Relaxed structures: Ag2Ga2S3Te

In Ag2Ga2S3Te, one S atom in 12 (site 1 of 2) was replaced by P, As or Br. All runs used one cell of 32 atoms, in which the atoms and the lattice relaxed.

P substituting for S (site 1 of 2) in Ag2Ga2S3Te (C2), 1 in 12, spin-polarized, relaxed in r2SCAN:
32
Lattice="-2.7386 5.7355 5.3431 -2.7386 -5.7355 5.3431 12.2937 0 -0.0133" pbc="T T T"
Ag 10.233 0.03 0.665
S 8.472 -1.623 1.556
S 2.252 1.248 1.585
Ga 6.661 -0.31 2.143
P 4.778 -1.552 2.665
S -1.369 1.449 2.672
Ga 9.059 -3.104 3.219
Ga 2.894 -0.31 3.186
Ga 9.049 2.647 3.24
S 7.303 1.248 3.744
S 1.083 -1.623 3.774
Ag 5.473 -2.84 4.599
Ag -0.678 0.03 4.665
Ag 5.517 2.853 4.664
Te 9.523 -1.669 5.324
Te 3.398 1.178 5.311
Te -2.706 4.067 5.348
Te 3.418 -4.557 5.362
Ag 1.3 -2.882 6.009
Ag 7.416 0.026 6.007
Ag 1.343 2.895 6.074
S 5.663 -1.64 6.901
S -0.488 1.226 6.922
Ga -2.233 -3.089 7.433
Ga 3.91 -0.234 7.43
Ga -2.242 2.631 7.454
S 2.039 -1.444 8.008
S -4.108 1.413 8.015
Ga 0.168 -0.234 8.586
S -1.585 -1.64 9.115
S 4.566 1.226 9.094
Ag -3.338 0.026 10.009

P substituting for S (site 1 of 2) in Ag2Ga2S3Te (C2), 1 in 12, spin-polarized, relaxed in PBEsol:
32
Lattice="-2.6997 5.6562 5.2285 -2.6997 -5.6562 5.2285 12.3328 0 0.0966" pbc="T T T"
Ag 10.271 0.026 0.765
S 2.292 1.235 1.537
S 8.523 -1.593 1.557
Ga 6.691 -0.313 2.172
S -1.35 1.404 2.614
P 4.817 -1.576 2.663
Ga 9.117 -3.056 3.24
Ga 2.942 -0.313 3.153
Ga 9.104 2.613 3.265
S 1.11 -1.593 3.768
S 7.341 1.235 3.788
S 1.174 4.047 3.764
Ag 5.548 -2.829 4.573
Ag -0.638 0.026 4.56
Ag 5.57 2.808 4.618
Te 3.458 1.199 5.244
Te -2.668 4.054 5.236
Te 3.476 -4.457 5.31
Te 9.601 -1.602 5.318
Ag 1.364 -2.848 5.936
Ag 7.5 0.021 5.99
Ag 1.386 2.827 5.98
S 5.76 -1.609 6.789
S -0.416 1.213 6.758
Ga -2.171 -3.043 7.288
Ga 3.986 -0.229 7.338
Ga -2.183 2.6 7.314
S -4.05 1.366 7.843
S 2.117 -1.456 7.891
Ga 0.248 -0.229 8.444
S 4.65 1.213 9.024
Ag -3.266 0.021 9.792

As substituting for S (site 1 of 2) in Ag2Ga2S3Te (C2), 1 in 12, spin-polarized, relaxed in r2SCAN:
32
Lattice="-2.7526 5.738 5.3548 -2.7526 -5.738 5.3548 12.3501 0 -0.0167" pbc="T T T"
Ag 10.3 0.058 0.659
S 8.543 -1.615 1.54
S 2.245 1.263 1.594
Ga 6.735 -0.302 2.142
As 4.799 -1.629 2.669
S -1.376 1.47 2.677
Ga 9.111 -3.095 3.211
Ga 2.863 -0.302 3.197
Ga 9.1 2.666 3.257
S 7.353 1.263 3.744
S 1.055 -1.615 3.798
Ag 5.545 -2.942 4.718
Ag -0.702 0.058 4.679
Ag 5.552 2.857 4.662
Te 9.553 -1.659 5.32
Te 3.437 1.173 5.312
Te 3.408 -4.565 5.381
Te -2.708 4.079 5.373
Ag 1.292 -2.881 6.031
Ag 7.449 0.042 6.01
Ag 1.3 2.796 5.975
S 5.702 -1.624 6.93
S -0.518 1.225 6.952
Ga -2.256 -3.072 7.435
Ga 3.927 -0.235 7.441
Ga -2.266 2.643 7.482
S 2.046 -1.434 8.024
S -4.129 1.417 8.032
Ga 0.165 -0.235 8.607
S -1.609 -1.624 9.117
S 4.61 1.225 9.096
Ag -3.357 0.042 10.038

As substituting for S (site 1 of 2) in Ag2Ga2S3Te (C2), 1 in 12, spin-polarized, relaxed in PBEsol:
32
Lattice="-2.7123 5.6575 5.2391 -2.7123 -5.6575 5.2391 12.3928 0 0.0986" pbc="T T T"
Ag 10.339 0.057 0.763
S 8.596 -1.58 1.547
S 2.288 1.256 1.545
Ga 6.765 -0.305 2.181
S -1.356 1.425 2.62
As 4.84 -1.663 2.669
Ga 9.173 -3.044 3.234
Ga 2.916 -0.305 3.156
Ga 9.161 2.635 3.287
S 1.085 -1.58 3.791
S 7.393 1.256 3.793
Ag -0.658 0.057 4.575
Ag 5.608 2.817 4.624
Ag 5.621 -2.942 4.699
Te 3.504 1.189 5.244
Te 3.464 -4.469 5.333
Te 9.637 -1.589 5.317
Te -2.669 4.068 5.26
Ag 1.347 2.715 5.878
Ag 1.36 -2.84 5.953
Ag 7.541 0.04 5.997
S 5.808 -1.593 6.819
S -0.448 1.206 6.793
Ga -2.193 -3.023 7.29
Ga 4.008 -0.236 7.348
Ga -2.205 2.614 7.343
S 2.128 -1.449 7.908
S -4.068 1.373 7.859
Ga 0.248 -0.236 8.468
S -1.552 -1.593 8.997
S 4.704 1.206 9.023
Ag -3.285 0.04 9.82

Br substituting for S (site 1 of 2) in Ag2Ga2S3Te (C2), 1 in 12, relaxed in r2SCAN:
32
Lattice="-2.8295 5.7524 5.3631 -2.8295 -5.7524 5.3631 12.5699 0 -0.0842" pbc="T T T"
Ag 10.548 0.098 0.606
S 2.187 1.258 1.625
Ga 7.126 -0.289 1.952
Br 4.87 -1.372 2.639
S -1.415 1.555 2.682
Ga 9.311 -3.118 3.123
Ga 9.261 2.735 3.217
Ga 2.615 -0.289 3.326
S 7.553 1.258 3.653
S 0.895 -1.711 3.924
Ag 5.649 2.721 4.501
Ag -0.807 0.098 4.673
Ag 5.795 -3.137 4.865
Te 9.655 -1.629 5.223
Te 3.462 -4.532 5.329
Te 3.448 1.221 5.313
Te -2.745 4.123 5.419
Ag 1.116 2.615 5.777
Ag 7.513 0.036 5.927
Ag 1.262 -3.031 6.141
S 6.016 4.041 6.718
S 5.752 -1.578 6.892
S -0.603 1.262 6.982
Ga -2.351 -3.018 7.425
Ga 3.939 -0.225 7.406
Ga -2.401 2.635 7.519
S 2.041 -1.411 8.002
S -4.244 1.371 8.045
Ga 0.143 -0.225 8.599
S 4.684 1.262 9.023
S -1.671 -1.578 9.113
Ag -3.432 0.036 10.078

Br substituting for S (site 1 of 2) in Ag2Ga2S3Te (C2), 1 in 12, relaxed in PBEsol:
32
Lattice="-2.7804 5.6861 5.2478 -2.7804 -5.6861 5.2478 12.5713 0 0.0334" pbc="T T T"
Ag 10.533 0.095 0.7
S 2.233 1.255 1.562
Ga 7.128 -0.277 2.007
Br 4.895 -1.415 2.641
S -1.39 1.494 2.624
Ga 9.336 -3.07 3.156
Ga 9.293 2.698 3.245
Ga 2.663 -0.277 3.275
S 7.558 1.255 3.719
S 0.932 -1.675 3.908
Ag 5.689 2.722 4.471
Ag -0.742 0.095 4.581
Ag 5.811 -3.138 4.832
Te 9.719 -1.568 5.229
Te 3.521 1.233 5.239
Te 3.489 -4.454 5.29
Te -2.708 4.118 5.3
Ag 1.2 2.548 5.697
Ag 7.596 0.029 5.931
Ag 1.322 -2.964 6.058
S 6.078 4.011 6.621
S 5.848 -1.565 6.776
S -0.528 1.242 6.83
Ga -2.283 -2.988 7.284
Ga 4.017 -0.235 7.311
Ga -2.325 2.616 7.373
S 2.115 -1.426 7.888
S -4.171 1.342 7.872
Ga 0.213 -0.235 8.466
S 4.758 1.242 8.947
S -1.618 -1.565 9.001
Ag -3.366 0.029 9.846
